Relaxed structures from a DFT study of these cases:
- a Ga vacancy with added H near the interface of amorphous HfO2 on amorphous InGa3Zn2O8
- a Ga vacancy near the interface of amorphous HfO2 on amorphous InGa3Zn2O8

They can include metastable forms and reference structures, such as a clean host or a free molecule. Learned potentials proposed many of the starting structures, and made any amorphous part.

A periodic cell (Ga29HHf40In10O160Zn20, charge +4), relaxed in r2SCAN:
260
Lattice="11 0 0 0 11 0 0 0 25.96" pbc="T T T"
O 8.109 1.206 0.019
Ga 0.839 4.895 0.231
O 0.609 1.331 0.367
Ga 1.793 9.332 0.493
O 4.205 0.055 0.711
O 4.446 5.795 0.744
O 0.739 7.858 0.66
Zn 4.661 1.962 0.825
O 10.178 5.79 0.922
O 3.438 8.541 0.957
In 9.662 2.476 1.075
O 7.688 9.836 1.373
O 7.172 6.019 1.644
Zn 7.253 0.738 1.775
O 1.733 5.564 1.751
Zn 6.904 8.027 1.805
In 9.798 9.921 1.782
O 0.979 10.332 1.86
Ga 1.38 1.339 2.109
O 3.103 2.149 2.133
Zn 5.647 4.75 2.091
O 5.924 2.745 2.279
Ga 0.301 6.863 2.298
O 9.509 7.859 2.277
Ga 4.343 9.953 2.258
O 9.259 0.883 2.446
O 0.476 3.047 2.37
O 8.696 3.7 2.483
Ga 8.856 5.548 2.475
In 3.325 6.887 2.483
Zn 2.552 3.954 2.61
O 5.108 8.177 2.876
O 5.759 0.144 3.039
O 1.524 7.878 3.27
Zn 4.6 1.83 3.445
O 4.15 5.007 3.358
O 10.493 5.7 3.573
O 3.168 10.254 3.636
Zn 7.462 2.907 3.684
Ga 1.33 9.697 3.68
Ga 0.166 4.04 3.923
O 1.049 0.841 3.966
O 8.017 6.255 4.066
O 10.309 9.789 4.053
In 9.038 8.057 4.341
O 7.118 8.99 4.428
In 9.988 0.898 4.475
O 1.896 4.179 4.593
Ga 6.742 10.766 4.553
Ga 5.479 7.97 4.69
O 7.893 1.244 4.83
O 3.444 6.989 4.871
O 6.545 3.862 5.043
O 10.191 2.986 5.102
Ga 3.384 5.144 5.104
O 4.213 1.723 5.267
In 2.428 0.748 5.54
Ga 7.3 5.422 5.5
O 1.548 9.62 5.682
O 6.038 6.702 5.882
Ga 2.732 8.228 6.017
O 4.528 8.916 6.14
Zn 5.223 3.05 6.199
O 9.639 8.004 6.286
O 6.461 10.892 6.378
Zn 10.782 9.514 6.556
O 9.591 0.125 6.697
O 4.012 4.546 6.728
Ga 10.784 2.946 6.821
Ga 7.878 1.075 6.851
O 1.077 1.59 6.994
O 8.439 5.246 6.995
Ga 4.926 10.418 7.194
O 3.294 0.151 7.449
O 6.587 2.345 7.471
Zn 5.63 7.659 7.478
Ga 9.011 6.904 7.599
O 2.073 7.517 7.573
O 9.296 2.342 7.833
O 0.716 4.087 7.887
Zn 0.935 5.944 8.078
Zn 2.138 2.671 8.231
O 7.466 7.614 8.364
In 7.814 3.817 8.465
Ga 9.977 0.606 8.61
Ga 4.199 4.897 8.568
O 0.301 10.073 8.643
O 10.47 7.076 8.671
O 5.675 9.637 8.658
Ga 2.149 10.65 8.818
O 4.542 6.907 8.868
O 8.107 0.101 8.969
O 3.879 3.013 8.99
Zn 5.671 1.97 9.116
O 6.031 4.816 9.076
Ga 7.523 9.328 9.136
Ga 2.825 7.569 9.309
O 2.523 5.546 9.432
O 9.159 5.089 9.696
O 3.204 9.397 9.695
O 1.837 1.159 9.819
Ga 10.802 8.564 9.804
H 0.102 3.812 9.905
In 6.291 6.601 10.145
O 7.302 2.574 10.188
O 9.071 8.896 10.298
O 5.043 0.73 10.399
O 10.053 1.169 10.452
O 1.304 7.72 10.459
Ga 4.909 9.862 10.487
O 6.577 8.655 10.697
O 0.436 3.793 10.82
Ga 8.207 1.034 10.862
In 3.475 1.965 10.936
O 9.058 5.261 11.012
Ga 1.913 4.911 11.064
Zn 0.8 0.406 11.401
O 7.744 5.43 11.436
O 3.36 3.921 11.625
O 5.062 6.541 11.826
Zn 7.143 3.54 11.909
Ga 8.074 8.983 11.863
O 0.216 9.589 11.865
O 7.705 10.76 12.17
Ga 1.08 7.946 12.339
O 4.723 9.546 12.278
In 10.296 2.753 12.405
O 2.616 0.876 12.465
O 1.682 6.06 12.456
O 8.26 2.089 12.553
Ga 4.52 4.996 12.559
Zn 5.672 8.023 13.035
O 5.73 3.735 13.084
O 7.647 7.934 13.237
O 0.11 1.07 13.256
O 10.576 7.304 13.339
O 1.122 3.538 13.449
Zn 3.381 10.195 13.401
O 9.525 4.279 13.596
O 2.38 8.442 13.588
Zn 10.495 10.158 13.555
Hf 0.245 5.387 13.825
Hf 7.485 0.785 14.127
Hf 1.959 1.814 14.198
O 4.11 5.373 14.328
Zn 8.968 7.381 14.549
O 8.963 10.585 14.733
Hf 3.173 7.098 14.809
O 4.982 7.965 14.863
O 3.251 0.278 14.99
O 5.867 1.909 14.988
Hf 5.17 3.801 15.185
O 0.506 10.257 15.216
O 6.245 10.462 15.212
O 8.7 2.057 15.267
O 1.56 5.844 15.267
O 3.191 2.965 15.455
O 6.959 4.888 15.527
O 9.933 5.776 15.512
Hf 8.763 4.083 15.616
O 0.837 1.751 15.881
Hf 10.103 0.743 16.06
O 7.982 7.771 16.183
Hf 4.803 0.564 16.263
Hf 6.198 8.724 16.334
O 2.618 7.859 16.594
Hf 1.057 9.247 16.753
O 10.915 3.877 16.911
O 10.699 7.775 16.905
Hf 0.441 5.88 16.978
Hf 1.927 2.927 17.207
O 5.256 3.998 17.191
O 4.748 9.784 17.358
O 8.395 4.25 17.598
O 5.423 7.2 17.558
O 10.282 10.235 17.559
O 6.077 1.195 17.744
O 9.569 1.678 17.845
Hf 6.724 5.55 17.772
O 3.55 1.782 17.862
O 2.076 4.847 17.933
Hf 8.953 8.394 17.921
O 7.35 9.631 18.002
O 2.261 10.166 17.96
Hf 3.657 8.185 18.424
O 1.085 1.778 18.675
Hf 10.021 3.551 18.821
O 8.113 6.759 18.757
Hf 5.297 2.807 18.876
O 10.696 5.699 18.873
O 1.658 7.685 19.075
Hf 10.203 0.414 19.295
Hf 6.588 0.064 19.394
Hf 2.745 0.519 19.402
O 6.06 4.766 19.464
O 3.78 6.423 19.588
O 10.044 8.353 19.64
O 7 2.122 19.907
Hf 1.734 5.679 19.861
O 4.707 0.975 20.05
O 3.64 9.467 20.022
O 8.811 4.431 20.149
O 0.881 10.691 20.183
O 8.491 10.793 20.158
O 0.732 3.933 20.27
O 4.159 3.436 20.445
O 9.918 2.066 20.462
Hf 9.405 6.384 20.459
Hf 0.805 8.733 20.664
O 6.254 9.837 21.052
O 2.369 1.615 21.191
Hf 4.707 5.332 21.151
O 0.348 6.712 21.299
Hf 7.652 3.313 21.397
O 8.116 7.667 21.393
Hf 0.588 2.392 21.547
O 2.652 5.622 21.686
Hf 4.44 9.072 21.881
Hf 8.166 9.621 21.892
O 6.566 4.897 22.013
O 5.309 7.194 21.973
O 10.302 9.533 21.983
Hf 4.208 2.038 22.059
O 2.311 8.416 22.075
O 9.032 5.522 22.38
O 4.212 10.989 22.55
O 6.211 2.175 22.564
O 4.183 4.024 22.898
Hf 7.208 6.66 22.945
O 8.692 2.798 23.045
O 0.48 3.553 23.144
Hf 1.623 6.759 23.087
O 0.425 0.997 23.242
O 7.237 8.696 23.534
O 8.691 10.777 23.561
Hf 10.719 10.207 23.814
O 0.303 8.207 23.922
Hf 9.626 4.424 23.96
O 4.243 8.932 24.03
O 3.183 1.75 24.077
Hf 7.099 2.184 24.448
O 3.104 6.385 24.383
O 0.301 5.802 24.517
O 5.778 5.995 24.486
O 8.545 6.453 24.64
Hf 3.905 10.865 24.573
O 6.034 0.295 24.719
Hf 1.263 2.234 24.674
Hf 4.117 4.537 24.801
O 1.857 10.302 24.905
O 8.052 3.868 25.203
Hf 7.486 9.96 25.174
O 5.431 3.062 25.386
Hf 10.198 7.38 25.408
Hf 4.597 7.493 25.405
O 10.688 3.494 25.545
O 2.321 3.878 25.518
O 9.648 9.432 25.552
Zn 7.2 5.489 25.781
O 6.272 8.403 25.921

A periodic cell (Ga29HHf40In10O160Zn20, charge +2), relaxed in r2SCAN:
260
Lattice="11 0 0 0 11 0 0 0 25.96" pbc="T T T"
O 8.114 1.21 0.016
Ga 0.837 4.89 0.221
O 0.61 1.324 0.36
Ga 1.796 9.325 0.492
O 4.208 0.04 0.704
O 0.735 7.855 0.658
Zn 4.669 1.947 0.822
O 4.457 5.793 0.75
O 10.185 5.784 0.915
O 3.439 8.531 0.96
In 9.676 2.464 1.078
O 7.693 9.833 1.374
O 1.737 5.556 1.74
O 7.175 6.011 1.654
Zn 7.262 0.741 1.78
Zn 6.909 8.022 1.805
In 9.796 9.903 1.791
O 0.98 10.323 1.856
Ga 1.377 1.325 2.104
O 3.103 2.132 2.121
Zn 5.657 4.732 2.102
O 5.928 2.723 2.277
Ga 0.303 6.849 2.292
O 9.497 7.832 2.28
Ga 4.344 9.941 2.254
O 9.265 0.874 2.45
O 0.478 3.036 2.36
O 8.689 3.695 2.469
Ga 8.857 5.542 2.487
In 3.331 6.871 2.489
Zn 2.556 3.941 2.593
O 5.113 8.164 2.884
O 5.754 0.129 3.033
O 1.526 7.867 3.258
Zn 4.596 1.819 3.445
O 4.153 4.991 3.352
O 10.504 5.682 3.568
O 3.166 10.248 3.622
Zn 7.481 2.892 3.696
Ga 1.334 9.686 3.676
Ga 0.17 4.018 3.92
O 1.042 0.828 3.965
O 10.31 9.762 4.027
O 8.03 6.232 4.094
In 9.044 8.039 4.355
O 7.128 8.986 4.436
In 9.976 0.866 4.496
Ga 6.74 10.764 4.548
O 1.907 4.146 4.566
Ga 5.491 7.966 4.697
O 7.881 1.232 4.828
O 3.425 6.956 4.871
O 6.523 3.869 5.009
O 10.179 2.968 5.083
Ga 3.385 5.111 5.102
O 4.182 1.744 5.261
Ga 7.297 5.4 5.528
In 2.405 0.759 5.554
O 1.545 9.601 5.666
O 6.046 6.701 5.891
Ga 2.724 8.204 6.013
O 4.512 8.899 6.117
Zn 5.246 3.032 6.204
O 9.666 7.966 6.296
O 6.412 10.905 6.356
O 9.607 0.1 6.631
Zn 10.792 9.492 6.569
O 4.034 4.539 6.72
Ga 10.76 2.929 6.81
Ga 7.863 1.022 6.908
O 1.049 1.565 7.011
O 8.425 5.214 7.027
Ga 4.901 10.393 7.187
O 3.268 0.119 7.438
O 6.603 2.35 7.47
Zn 5.634 7.644 7.497
Ga 9.011 6.872 7.607
O 2.052 7.519 7.574
O 0.769 4.111 7.735
O 9.306 2.301 7.831
Zn 0.925 5.933 8.072
Zn 2.077 2.694 8.261
O 7.476 7.595 8.365
Ga 9.976 0.583 8.595
In 7.841 3.789 8.556
Ga 4.207 4.892 8.564
O 5.659 9.579 8.621
O 0.289 10.039 8.627
O 10.439 6.993 8.718
O 8.094 0.072 8.816
Ga 2.139 10.631 8.825
O 4.531 6.89 8.869
O 3.838 3.023 8.991
Zn 5.636 1.964 9.092
O 6.032 4.808 9.066
Ga 7.517 9.318 9.105
Ga 2.811 7.548 9.312
O 2.512 5.547 9.441
O 3.192 9.368 9.685
O 1.807 1.138 9.817
Ga 10.769 8.515 9.782
O 9.216 4.401 10.078
O 7.179 2.496 10.226
H 10.837 4.051 10.223
In 6.282 6.585 10.18
O 4.935 0.68 10.293
O 9.067 8.96 10.289
O 10.008 1.12 10.433
O 1.284 7.728 10.466
Ga 4.893 9.834 10.478
O 8.986 5.674 10.649
O 6.569 8.675 10.678
Ga 8.183 1.09 10.904
In 3.458 1.968 10.92
O 0.538 3.744 10.85
Ga 1.953 4.925 11.094
Zn 0.765 0.421 11.395
O 7.738 5.578 11.403
O 3.387 3.917 11.658
O 4.98 6.583 11.827
Ga 8.05 9.014 11.849
Zn 7.314 3.704 11.906
O 0.215 9.61 11.888
O 7.671 10.793 12.169
Ga 1.075 7.972 12.345
O 4.724 9.571 12.276
In 10.31 2.805 12.397
O 2.614 0.908 12.472
O 1.683 6.085 12.474
O 8.293 2.125 12.569
Ga 4.582 4.993 12.558
Zn 5.66 8.049 13.031
O 5.829 3.787 13.096
O 0.107 1.105 13.25
O 7.631 8.023 13.264
O 10.585 7.342 13.37
Zn 3.376 10.217 13.39
O 1.118 3.566 13.523
O 9.509 4.333 13.576
O 2.376 8.461 13.598
Zn 10.488 10.186 13.557
Hf 0.237 5.418 13.832
Hf 7.488 0.821 14.119
Hf 1.961 1.832 14.201
O 4.112 5.369 14.324
Zn 8.967 7.419 14.527
O 8.963 10.619 14.733
Hf 3.177 7.1 14.79
O 4.987 7.964 14.87
O 3.253 0.286 14.998
O 5.868 1.913 14.982
Hf 5.188 3.812 15.168
O 0.503 10.275 15.215
O 6.254 10.474 15.214
O 8.707 2.086 15.276
O 1.565 5.867 15.275
O 3.207 2.971 15.463
O 6.964 4.918 15.542
O 9.945 5.787 15.53
Hf 8.764 4.112 15.608
O 0.848 1.754 15.894
Hf 10.108 0.76 16.062
O 8.005 7.8 16.174
Hf 4.81 0.564 16.257
Hf 6.208 8.729 16.326
O 2.64 7.867 16.59
Hf 1.078 9.257 16.739
O 10.936 3.884 16.922
O 10.719 7.79 16.911
Hf 0.456 5.891 16.987
Hf 1.939 2.938 17.21
O 5.276 3.994 17.184
O 4.759 9.784 17.358
O 8.413 4.258 17.595
O 5.45 7.202 17.559
O 10.289 10.246 17.556
O 6.082 1.198 17.743
Hf 6.729 5.544 17.784
O 9.574 1.685 17.851
O 3.558 1.792 17.871
O 2.09 4.857 17.938
Hf 8.965 8.403 17.914
O 2.26 10.192 17.95
O 7.362 9.638 18.006
Hf 3.672 8.16 18.429
O 1.094 1.787 18.681
Hf 10.035 3.559 18.821
O 8.125 6.767 18.753
Hf 5.306 2.812 18.873
O 10.701 5.709 18.877
O 1.659 7.697 19.066
Hf 10.211 0.416 19.294
Hf 6.593 0.07 19.391
Hf 2.756 0.524 19.399
O 6.083 4.749 19.471
O 3.787 6.426 19.589
O 10.046 8.368 19.642
O 7.01 2.123 19.9
Hf 1.75 5.701 19.87
O 4.717 0.978 20.05
O 3.647 9.47 20.011
O 8.825 4.436 20.155
O 0.889 10.698 20.185
O 8.498 10.802 20.162
O 0.739 3.944 20.268
O 4.167 3.438 20.448
O 9.932 2.068 20.459
Hf 9.408 6.393 20.457
Hf 0.812 8.739 20.657
O 6.259 9.84 21.052
O 2.38 1.617 21.192
Hf 4.69 5.339 21.15
O 0.347 6.727 21.296
Hf 7.638 3.329 21.386
O 8.114 7.673 21.389
Hf 0.6 2.403 21.537
O 2.631 5.609 21.698
Hf 4.438 9.073 21.875
Hf 8.17 9.626 21.892
O 6.562 4.909 22.013
O 5.309 7.199 21.975
O 10.305 9.541 21.982
Hf 4.214 2.045 22.065
O 2.316 8.422 22.07
O 9.037 5.54 22.383
O 4.213 10.987 22.549
O 6.22 2.167 22.557
O 4.188 4.006 22.909
Hf 7.21 6.662 22.944
O 8.691 2.805 23.028
O 0.472 3.55 23.141
Hf 1.634 6.754 23.077
O 0.432 0.993 23.239
O 7.244 8.699 23.534
O 8.695 10.78 23.565
Hf 10.725 10.204 23.815
Hf 9.625 4.423 23.949
O 0.297 8.204 23.914
O 4.25 8.924 24.026
O 3.18 1.74 24.084
Hf 7.105 2.181 24.439
O 3.107 6.38 24.385
O 0.304 5.8 24.507
O 5.78 5.99 24.486
O 8.539 6.46 24.647
Hf 3.902 10.854 24.57
O 6.038 0.291 24.718
Hf 1.258 2.229 24.675
Hf 4.122 4.526 24.791
O 1.865 10.28 24.897
O 8.042 3.874 25.181
Hf 7.488 9.957 25.179
O 5.436 3.052 25.385
Hf 10.2 7.375 25.4
Hf 4.6 7.485 25.408
O 10.68 3.493 25.536
O 2.32 3.873 25.512
O 9.65 9.427 25.553
Zn 7.2 5.489 25.789
O 6.271 8.4 25.922

A periodic cell (Ga29HHf40In10O160Zn20, charge +3, net moment 1 μB), relaxed in r2SCAN:
260
Lattice="11 0 0 0 11 0 0 0 25.96" pbc="T T T"
O 8.108 1.21 0.02
Ga 0.834 4.899 0.223
O 0.597 1.33 0.368
Ga 1.787 9.331 0.487
O 4.2 0.056 0.713
O 0.737 7.854 0.656
Zn 4.658 1.961 0.818
O 4.444 5.809 0.76
O 10.174 5.794 0.922
O 3.433 8.546 0.96
In 9.663 2.474 1.071
O 7.69 9.83 1.376
O 7.172 6.019 1.646
Zn 7.253 0.733 1.771
O 1.726 5.562 1.75
Zn 6.892 8.025 1.797
In 9.795 9.921 1.777
O 0.975 10.325 1.861
Ga 1.372 1.338 2.101
O 3.097 2.146 2.129
Zn 5.639 4.751 2.084
O 5.918 2.749 2.281
Ga 0.297 6.863 2.295
O 9.518 7.863 2.284
Ga 4.335 9.952 2.255
O 9.257 0.882 2.447
O 0.472 3.046 2.373
O 8.695 3.697 2.482
Ga 8.854 5.545 2.474
In 3.323 6.88 2.474
Zn 2.543 3.95 2.604
O 5.102 8.177 2.88
O 5.754 0.143 3.036
O 1.524 7.872 3.271
Zn 4.595 1.832 3.438
O 4.145 4.998 3.361
O 10.49 5.7 3.574
O 3.163 10.255 3.638
Zn 7.455 2.908 3.68
Ga 1.327 9.691 3.675
Ga 0.159 4.039 3.921
O 1.044 0.841 3.962
O 8.015 6.251 4.072
O 10.309 9.79 4.066
In 9.03 8.059 4.336
O 7.111 8.989 4.437
In 9.983 0.901 4.471
Ga 6.737 10.767 4.548
O 1.888 4.176 4.596
Ga 5.471 7.968 4.692
O 7.888 1.242 4.832
O 3.444 6.983 4.874
O 10.184 2.988 5.105
O 6.549 3.859 5.051
Ga 3.377 5.137 5.1
O 4.209 1.722 5.261
In 2.428 0.74 5.527
Ga 7.296 5.421 5.503
O 1.549 9.616 5.68
O 6.039 6.705 5.889
Ga 2.723 8.217 6.018
O 4.517 8.914 6.139
Zn 5.22 3.045 6.196
O 9.64 8.003 6.28
O 6.45 10.89 6.373
Zn 10.777 9.521 6.535
O 9.59 0.127 6.693
O 4.006 4.54 6.725
Ga 10.779 2.938 6.823
Ga 7.871 1.065 6.858
O 1.076 1.585 6.983
O 8.43 5.245 7.01
Ga 4.918 10.417 7.192
O 3.288 0.153 7.444
O 6.576 2.335 7.469
Zn 5.628 7.668 7.481
Ga 9.012 6.91 7.588
O 2.056 7.504 7.569
O 9.29 2.345 7.836
O 0.715 4.074 7.892
Zn 0.918 5.933 8.094
Zn 2.144 2.658 8.219
O 7.469 7.608 8.369
In 7.793 3.809 8.463
Ga 9.97 0.597 8.606
Ga 4.194 4.895 8.563
O 5.67 9.621 8.647
O 0.297 10.063 8.631
O 10.444 7.05 8.694
Ga 2.143 10.643 8.812
O 8.094 0.103 8.944
O 4.527 6.903 8.857
O 3.875 3.016 8.992
Zn 5.673 1.963 9.122
O 6.028 4.824 9.069
Ga 7.521 9.33 9.132
Ga 2.812 7.564 9.303
O 2.517 5.54 9.437
O 3.202 9.389 9.68
O 1.833 1.151 9.81
O 9.287 4.925 9.755
Ga 10.793 8.555 9.791
H 0.152 3.722 9.931
In 6.266 6.613 10.143
O 7.302 2.579 10.192
O 9.07 8.917 10.295
O 5.023 0.718 10.379
O 10.052 1.148 10.441
O 1.298 7.724 10.453
Ga 4.902 9.856 10.489
O 6.577 8.662 10.689
O 0.486 3.724 10.845
Ga 8.209 1.049 10.865
In 3.468 1.962 10.931
O 9.113 5.446 10.94
Ga 1.927 4.894 11.071
Zn 0.797 0.404 11.404
O 7.778 5.46 11.351
O 3.376 3.916 11.639
O 5.055 6.545 11.826
Zn 7.201 3.576 11.928
Ga 8.067 8.996 11.862
O 0.219 9.588 11.87
O 7.69 10.772 12.163
Ga 1.079 7.944 12.338
O 4.723 9.546 12.274
In 10.311 2.744 12.447
O 1.656 6.052 12.441
O 2.612 0.884 12.463
O 8.284 2.087 12.552
Ga 4.544 4.993 12.564
Zn 5.675 8.036 13.04
O 5.767 3.754 13.089
O 7.648 7.955 13.238
O 0.12 1.055 13.273
O 10.579 7.317 13.349
Zn 3.38 10.19 13.398
O 1.114 3.539 13.486
O 9.506 4.308 13.565
O 2.384 8.426 13.585
Zn 10.508 10.139 13.569
Hf 0.238 5.396 13.83
Hf 7.49 0.785 14.129
Hf 1.974 1.808 14.21
O 4.111 5.371 14.328
Zn 8.97 7.396 14.545
O 8.97 10.586 14.733
Hf 3.18 7.099 14.818
O 4.989 7.966 14.867
O 3.264 0.28 14.986
O 5.877 1.907 14.988
Hf 5.18 3.798 15.184
O 0.515 10.242 15.229
O 6.255 10.461 15.216
O 8.718 2.062 15.259
O 1.56 5.855 15.266
O 3.201 2.966 15.455
O 6.963 4.89 15.527
O 9.936 5.77 15.515
Hf 8.763 4.088 15.619
O 0.851 1.742 15.89
Hf 10.114 0.739 16.062
O 7.995 7.785 16.177
Hf 4.811 0.556 16.27
Hf 6.204 8.719 16.341
O 2.632 7.858 16.603
Hf 1.065 9.239 16.772
O 10.924 3.873 16.912
O 10.701 7.77 16.909
Hf 0.445 5.876 16.984
Hf 1.933 2.931 17.214
O 5.264 3.992 17.189
O 4.756 9.781 17.362
O 8.403 4.247 17.596
O 5.439 7.193 17.557
O 10.282 10.233 17.563
O 6.082 1.196 17.744
O 9.576 1.675 17.844
Hf 6.723 5.539 17.791
O 3.557 1.786 17.863
O 2.079 4.852 17.935
Hf 8.957 8.393 17.921
O 2.264 10.195 17.948
O 7.354 9.63 18.008
Hf 3.666 8.158 18.443
O 1.091 1.789 18.68
Hf 10.032 3.551 18.826
O 8.114 6.759 18.758
Hf 5.301 2.809 18.881
O 10.693 5.702 18.873
O 1.649 7.704 19.064
Hf 10.202 0.412 19.299
Hf 6.587 0.067 19.396
Hf 2.751 0.522 19.402
O 6.077 4.746 19.474
O 3.776 6.423 19.59
O 10.038 8.36 19.644
O 7.003 2.12 19.906
Hf 1.74 5.701 19.871
O 3.643 9.472 20.016
O 4.71 0.978 20.05
O 8.819 4.429 20.153
O 0.885 10.693 20.178
O 8.49 10.797 20.162
O 0.732 3.943 20.268
O 4.158 3.438 20.449
O 9.931 2.064 20.459
Hf 9.401 6.386 20.46
Hf 0.801 8.738 20.666
O 6.251 9.84 21.055
O 2.372 1.615 21.195
Hf 4.68 5.339 21.154
O 0.34 6.723 21.296
Hf 7.63 3.331 21.391
O 8.109 7.671 21.392
Hf 0.595 2.405 21.543
O 2.621 5.609 21.698
Hf 4.431 9.075 21.88
Hf 8.162 9.624 21.893
O 6.551 4.91 22.016
O 5.299 7.2 21.978
O 10.298 9.547 21.98
Hf 4.206 2.046 22.067
O 2.309 8.421 22.07
O 9.026 5.534 22.381
O 6.211 2.171 22.563
O 4.207 10.991 22.554
O 4.177 4.008 22.908
Hf 7.201 6.663 22.944
O 8.684 2.807 23.032
O 0.469 3.554 23.146
Hf 1.627 6.754 23.078
O 0.424 1 23.243
O 7.232 8.7 23.534
O 8.686 10.781 23.564
Hf 10.718 10.21 23.813
O 0.291 8.209 23.912
Hf 9.621 4.424 23.951
O 4.236 8.93 24.028
O 3.175 1.747 24.09
Hf 7.099 2.184 24.441
O 3.099 6.381 24.386
O 0.298 5.805 24.512
O 5.77 5.992 24.492
O 8.535 6.462 24.645
Hf 3.896 10.861 24.573
O 6.031 0.295 24.724
Hf 1.252 2.234 24.68
Hf 4.113 4.529 24.787
O 1.855 10.293 24.899
O 8.046 3.87 25.195
Hf 7.48 9.959 25.176
O 5.434 3.064 25.389
Hf 10.195 7.381 25.398
Hf 4.591 7.491 25.403
O 10.679 3.502 25.542
O 2.316 3.877 25.521
O 9.646 9.434 25.553
Zn 7.198 5.488 25.782
O 6.259 8.408 25.919
